Relaxed surfaces of Al2IrOsZn (I4mm)

Miller indices refer to the conventional cell with roughly a = 3.0 Å, c = 14.6 Å. A slab's termination, or an adsorbate's site, needn't be the most stable one. Unless it was free, the lattice is the bulk crystal's, which may come from another functional.

A (001) slab (Al2IrOsZn), relaxed in RPBE with the first atom held:
5
Lattice="3.0967 0 0 0 3.0967 0 0 0 20.214" pbc="T T F"
Al 0 0 10.052
Al 0 0 7.254
Os 1.548 1.548 8.471
Ir 1.548 1.548 11.542
Zn 0 0 12.977

A (001) slab with CO added as an adsorbate (Al8CIr4OOs4Zn4), relaxed in RPBE with the first 8 atoms held:
22
Lattice="6.1935 0 0 0 6.1935 0 0 0 20.214" pbc="T T F"
Zn 0 0 5.987
Zn 3.097 0 5.987
Zn 0 3.097 5.987
Zn 3.097 3.097 5.987
Ir 1.548 1.548 7.422
Ir 4.645 1.548 7.422
Ir 1.548 4.645 7.422
Ir 4.645 4.645 7.422
Al 0 0 8.921
Al 3.097 0 8.911
Al 0 3.097 8.911
Al 3.097 3.097 8.912
Os 1.539 1.539 10.482
Os 4.654 1.539 10.482
Os 1.539 4.654 10.482
Os 4.654 4.654 10.482
Al 3.097 0 11.698
Al 0 3.097 11.698
Al 3.097 3.097 11.681
Al 0 0 11.8
C 0.001 -0.001 13.842
O 0.003 6.192 14.999

A (001) slab with CO added as an adsorbate (Al8CIr4OOs4Zn4), relaxed in RPBE with the first 8 atoms held:
22
Lattice="6.1935 0 0 0 6.1935 0 0 0 20.214" pbc="T T F"
Zn 0 0 5.987
Zn 3.097 0 5.987
Zn 0 3.097 5.987
Zn 3.097 3.097 5.987
Ir 1.548 1.548 7.422
Ir 4.645 1.548 7.422
Ir 1.548 4.645 7.422
Ir 4.645 4.645 7.422
Al 0.008 0.025 8.935
Al 3.09 0.013 8.898
Al 0.011 3.081 8.925
Al 3.078 3.083 8.906
Os 4.623 1.557 10.442
Os 4.654 4.643 10.418
Os 1.545 4.668 10.442
Os 1.492 1.559 10.663
Al 3.134 3.16 11.671
Al 3.14 6.143 11.675
Al 6.151 3.272 11.826
Al 6.108 6.017 11.861
C 0.732 1.418 12.597
O 0.493 2.414 13.419
